Relaxed structures from a DFT study of CH2CC adsorbed on Al/Sc-terminated Al3Sc(111)

They can include metastable forms and reference structures, such as a clean host or a free molecule. Learned potentials proposed many of the starting structures, and made any amorphous part.

A slab (Al48C3H2Sc16), relaxed in rev-vdW-DF2 with the first 32 atoms held:
69
Lattice="11.5808 0 0 -5.7904 10.0292 0 0 0 22.5" pbc="T T F"
Sc 0 0 6
Al 2.895 0 6
Sc 5.79 0 6
Al 8.686 0 6
Al -1.448 2.507 6
Al 1.448 2.507 6
Al 4.343 2.507 6
Al 7.238 2.507 6
Sc -2.895 5.015 6
Al 0 5.015 6
Sc 2.895 5.015 6
Al 5.79 5.015 6
Al -4.343 7.522 6
Al -1.448 7.522 6
Al 1.448 7.522 6
Al 4.343 7.522 6
Al 1.448 0.836 8.364
Al 4.343 0.836 8.364
Al 7.238 0.836 8.364
Al 10.133 0.836 8.364
Sc 0 3.343 8.364
Al 2.895 3.343 8.364
Sc 5.79 3.343 8.364
Al 8.686 3.343 8.364
Al -1.448 5.85 8.364
Al 1.448 5.85 8.364
Al 4.343 5.85 8.364
Al 7.238 5.85 8.364
Sc -2.895 8.358 8.364
Al 0 8.358 8.364
Sc 2.895 8.358 8.364
Al 5.79 8.358 8.364
Al -0.012 1.697 10.739
Sc 2.899 1.665 10.746
Al 5.798 1.684 10.729
Al -1.441 4.172 10.743
Sc 0.008 6.702 10.721
Sc 5.796 6.703 10.703
Al 1.479 9.19 10.749
Sc 8.68 1.684 10.753
Al 1.432 4.159 10.799
Al 4.352 4.165 10.825
Al 7.2 4.173 10.768
Al -2.893 6.741 10.768
Al 2.901 6.711 10.775
Al -4.318 9.189 10.757
Al -1.469 9.182 10.756
Al 4.308 9.183 10.767
Sc -0.002 0.011 13.036
Sc 5.795 0.006 13.032
Sc 8.665 5.024 13.044
Al -0.108 4.993 13.073
Al 1.398 2.461 13.239
Al 5.812 5.032 13.164
Sc 2.856 5.065 13.179
Al 1.474 7.609 13.202
Al 4.351 7.579 13.22
Al -2.895 9.983 13.2
Al -1.415 2.533 13.274
Al 4.367 2.452 13.334
Al 7.191 2.531 13.269
Al -1.456 7.541 13.272
Al -4.326 7.562 13.266
Al 2.89 10.019 13.275
C 3.006 3.192 14.589
C 2.513 4.158 15.272
C 2.007 5.397 15.579
H 0.948 5.494 15.84
H 2.663 6.102 16.101

A slab (Al48C3H2Sc16), relaxed in rev-vdW-DF2 with the first 32 atoms held:
69
Lattice="11.5808 0 0 -5.7904 10.0292 0 0 0 22.5" pbc="T T F"
Sc 0 0 6
Al 2.895 0 6
Sc 5.79 0 6
Al 8.686 0 6
Al -1.448 2.507 6
Al 1.448 2.507 6
Al 4.343 2.507 6
Al 7.238 2.507 6
Sc -2.895 5.015 6
Al 0 5.015 6
Sc 2.895 5.015 6
Al 5.79 5.015 6
Al -4.343 7.522 6
Al -1.448 7.522 6
Al 1.448 7.522 6
Al 4.343 7.522 6
Al 1.448 0.836 8.364
Al 4.343 0.836 8.364
Al 7.238 0.836 8.364
Al 10.133 0.836 8.364
Sc 0 3.343 8.364
Al 2.895 3.343 8.364
Sc 5.79 3.343 8.364
Al 8.686 3.343 8.364
Al -1.448 5.85 8.364
Al 1.448 5.85 8.364
Al 4.343 5.85 8.364
Al 7.238 5.85 8.364
Sc -2.895 8.358 8.364
Al 0 8.358 8.364
Sc 2.895 8.358 8.364
Al 5.79 8.358 8.364
Sc 2.89 1.663 10.742
Sc 8.668 1.663 10.743
Al -1.453 4.196 10.716
Al 1.433 4.179 10.742
Sc 5.791 6.676 10.711
Al -1.476 9.169 10.74
Al 1.443 9.179 10.716
Al -0.014 1.723 10.823
Al 5.784 1.701 10.756
Al 4.369 4.152 10.761
Al 7.205 4.161 10.762
Al -2.899 6.74 10.767
Sc 0.008 6.683 10.761
Al 2.906 6.726 10.765
Al -4.341 9.182 10.75
Al 4.327 9.191 10.813
Sc -2.903 5.037 13.032
Sc 2.908 5.015 13.032
Sc 0.003 10.015 13.02
Sc 0.071 0.048 13.145
Al 10.053 2.614 13.138
Al -2.807 9.925 13.136
Al 7.195 2.528 13.216
Al 1.525 2.551 13.238
Al -4.303 7.526 13.249
Al 4.351 7.48 13.192
Al 4.37 2.52 13.266
Al 0.01 4.947 13.251
Al 5.792 4.987 13.256
Al -1.436 7.505 13.29
Al 1.492 7.543 13.279
Al 2.821 9.978 13.293
C 9.89 0.739 14.571
C -0.616 1.222 15.045
C 0.746 1.547 15.2
H 0.941 2.578 15.54
H 1.339 0.839 15.797

A slab (Al48C3H2Sc16), relaxed in rev-vdW-DF2 with the first 32 atoms held:
69
Lattice="11.5808 0 0 -5.7904 10.0292 0 0 0 22.5" pbc="T T F"
Sc 0 0 6
Al 2.895 0 6
Sc 5.79 0 6
Al 8.686 0 6
Al -1.448 2.507 6
Al 1.448 2.507 6
Al 4.343 2.507 6
Al 7.238 2.507 6
Sc -2.895 5.015 6
Al 0 5.015 6
Sc 2.895 5.015 6
Al 5.79 5.015 6
Al -4.343 7.522 6
Al -1.448 7.522 6
Al 1.448 7.522 6
Al 4.343 7.522 6
Al 1.448 0.836 8.364
Al 4.343 0.836 8.364
Al 7.238 0.836 8.364
Al 10.133 0.836 8.364
Sc 0 3.343 8.364
Al 2.895 3.343 8.364
Sc 5.79 3.343 8.364
Al 8.686 3.343 8.364
Al -1.448 5.85 8.364
Al 1.448 5.85 8.364
Al 4.343 5.85 8.364
Al 7.238 5.85 8.364
Sc -2.895 8.358 8.364
Al 0 8.358 8.364
Sc 2.895 8.358 8.364
Al 5.79 8.358 8.364
Al -0.013 1.681 10.726
Al 5.819 1.666 10.712
Sc 8.697 1.665 10.726
Al -1.422 4.17 10.74
Al 7.228 4.151 10.743
Sc -0.022 6.708 10.705
Sc 2.891 1.711 10.811
Al 1.395 4.177 10.766
Al 4.381 4.167 10.786
Al -2.915 6.731 10.764
Al 2.877 6.69 10.766
Sc 5.781 6.679 10.758
Al -4.321 9.188 10.761
Al -1.488 9.198 10.775
Al 1.488 9.162 10.757
Al 4.312 9.169 10.751
Sc 11.578 0.001 13.034
Sc -2.865 5.021 13.019
Sc 0.035 10.005 13.039
Sc 2.852 4.938 13.107
Al 4.522 2.427 13.151
Al 1.326 2.507 13.244
Al 7.287 2.499 13.213
Al -0.068 5.047 13.159
Al 1.456 7.525 13.248
Al 4.287 7.59 13.165
Al 2.896 9.998 13.248
Al -1.422 2.524 13.252
Al 5.933 5.067 13.283
Al -4.3 7.543 13.293
Al -1.453 7.541 13.274
Al -2.888 10.01 13.285
C 4.609 4.324 14.52
C 3.579 3.74 14.989
C 2.245 3.337 15.185
H 2.121 2.283 15.489
H 1.633 3.988 15.824

A slab (Al48C3H2Sc16), relaxed in rev-vdW-DF2 with the first 32 atoms held:
69
Lattice="11.5808 0 0 -5.7904 10.0292 0 0 0 22.5" pbc="T T F"
Sc 0 0 6
Al 2.895 0 6
Sc 5.79 0 6
Al 8.686 0 6
Al -1.448 2.507 6
Al 1.448 2.507 6
Al 4.343 2.507 6
Al 7.238 2.507 6
Sc -2.895 5.015 6
Al 0 5.015 6
Sc 2.895 5.015 6
Al 5.79 5.015 6
Al -4.343 7.522 6
Al -1.448 7.522 6
Al 1.448 7.522 6
Al 4.343 7.522 6
Al 1.448 0.836 8.364
Al 4.343 0.836 8.364
Al 7.238 0.836 8.364
Al 10.133 0.836 8.364
Sc 0 3.343 8.364
Al 2.895 3.343 8.364
Sc 5.79 3.343 8.364
Al 8.686 3.343 8.364
Al -1.448 5.85 8.364
Al 1.448 5.85 8.364
Al 4.343 5.85 8.364
Al 7.238 5.85 8.364
Sc -2.895 8.358 8.364
Al 0 8.358 8.364
Sc 2.895 8.358 8.364
Al 5.79 8.358 8.364
Al 5.822 1.618 10.715
Al -0.005 1.679 10.732
Sc 8.712 1.653 10.715
Al 4.332 4.243 10.67
Sc -0.021 6.682 10.674
Sc 5.803 6.723 10.72
Al -4.34 9.204 10.735
Al -1.42 4.156 10.76
Al 1.392 4.178 10.772
Al 7.199 4.152 10.808
Al -2.897 6.725 10.777
Al 2.879 6.676 10.815
Al 4.266 9.148 10.753
Al -1.483 9.184 10.815
Al 1.442 9.177 10.808
Sc 2.91 1.718 10.881
Al 4.879 2.829 12.902
Sc -2.87 5.009 13.047
Sc 5.697 9.963 13.008
Sc 2.941 4.756 13.141
Sc 5.719 0.062 13.187
Al 1.183 2.487 13.193
Al -0.009 5.008 13.201
Al -1.417 7.482 13.203
Al 1.443 7.483 13.249
Al 7.441 2.461 13.329
Al 10.127 2.491 13.276
Al 4.254 7.477 13.252
Al 7.231 7.506 13.266
Al -3.029 9.806 13.293
Al 2.85 9.943 13.262
Al 5.874 5.192 13.361
C 3.099 2.497 13.687
C 3.653 1.277 14.287
C 4.701 1.24 15.196
H 5.018 0.281 15.64
H 5.066 2.138 15.708

A slab (Al48C3H2Sc16), relaxed in rev-vdW-DF2 with the first 32 atoms held:
69
Lattice="11.5808 0 0 -5.7904 10.0292 0 0 0 22.5" pbc="T T F"
Sc 0 0 6
Al 2.895 0 6
Sc 5.79 0 6
Al 8.686 0 6
Al -1.448 2.507 6
Al 1.448 2.507 6
Al 4.343 2.507 6
Al 7.238 2.507 6
Sc -2.895 5.015 6
Al 0 5.015 6
Sc 2.895 5.015 6
Al 5.79 5.015 6
Al -4.343 7.522 6
Al -1.448 7.522 6
Al 1.448 7.522 6
Al 4.343 7.522 6
Al 1.448 0.836 8.364
Al 4.343 0.836 8.364
Al 7.238 0.836 8.364
Al 10.133 0.836 8.364
Sc 0 3.343 8.364
Al 2.895 3.343 8.364
Sc 5.79 3.343 8.364
Al 8.686 3.343 8.364
Al -1.448 5.85 8.364
Al 1.448 5.85 8.364
Al 4.343 5.85 8.364
Al 7.238 5.85 8.364
Sc -2.895 8.358 8.364
Al 0 8.358 8.364
Sc 2.895 8.358 8.364
Al 5.79 8.358 8.364
Sc 2.874 1.667 10.674
Sc 8.698 1.708 10.719
Al -1.445 4.189 10.735
Al 2.926 6.632 10.715
Al -2.9 6.694 10.732
Sc 5.816 6.667 10.715
Al 1.437 9.257 10.671
Al -0.002 1.711 10.777
Al 5.774 1.661 10.816
Al 7.161 4.133 10.754
Al 1.412 4.17 10.815
Al 4.337 4.162 10.808
Al -4.315 9.17 10.759
Al -1.504 9.192 10.772
Al 4.303 9.167 10.808
Sc 0.015 6.733 10.88
Al 1.983 7.843 12.902
Sc 8.592 4.949 13.008
Sc -5.765 10.024 13.046
Sc 0.045 9.77 13.143
Al 1.478 2.467 13.203
Al 4.338 2.469 13.249
Sc 2.824 5.076 13.187
Al -1.712 7.502 13.192
Al -2.905 10.022 13.201
Al 7.15 2.462 13.252
Al 10.126 2.491 13.266
Al -0.134 4.792 13.294
Al 5.745 4.928 13.262
Al 4.546 7.476 13.328
Al 7.232 7.506 13.277
Al 8.769 0.177 13.359
C 0.204 7.514 13.691
C 0.757 6.293 14.288
C 1.805 6.249 15.196
H 2.116 5.286 15.635
H 2.175 7.143 15.713
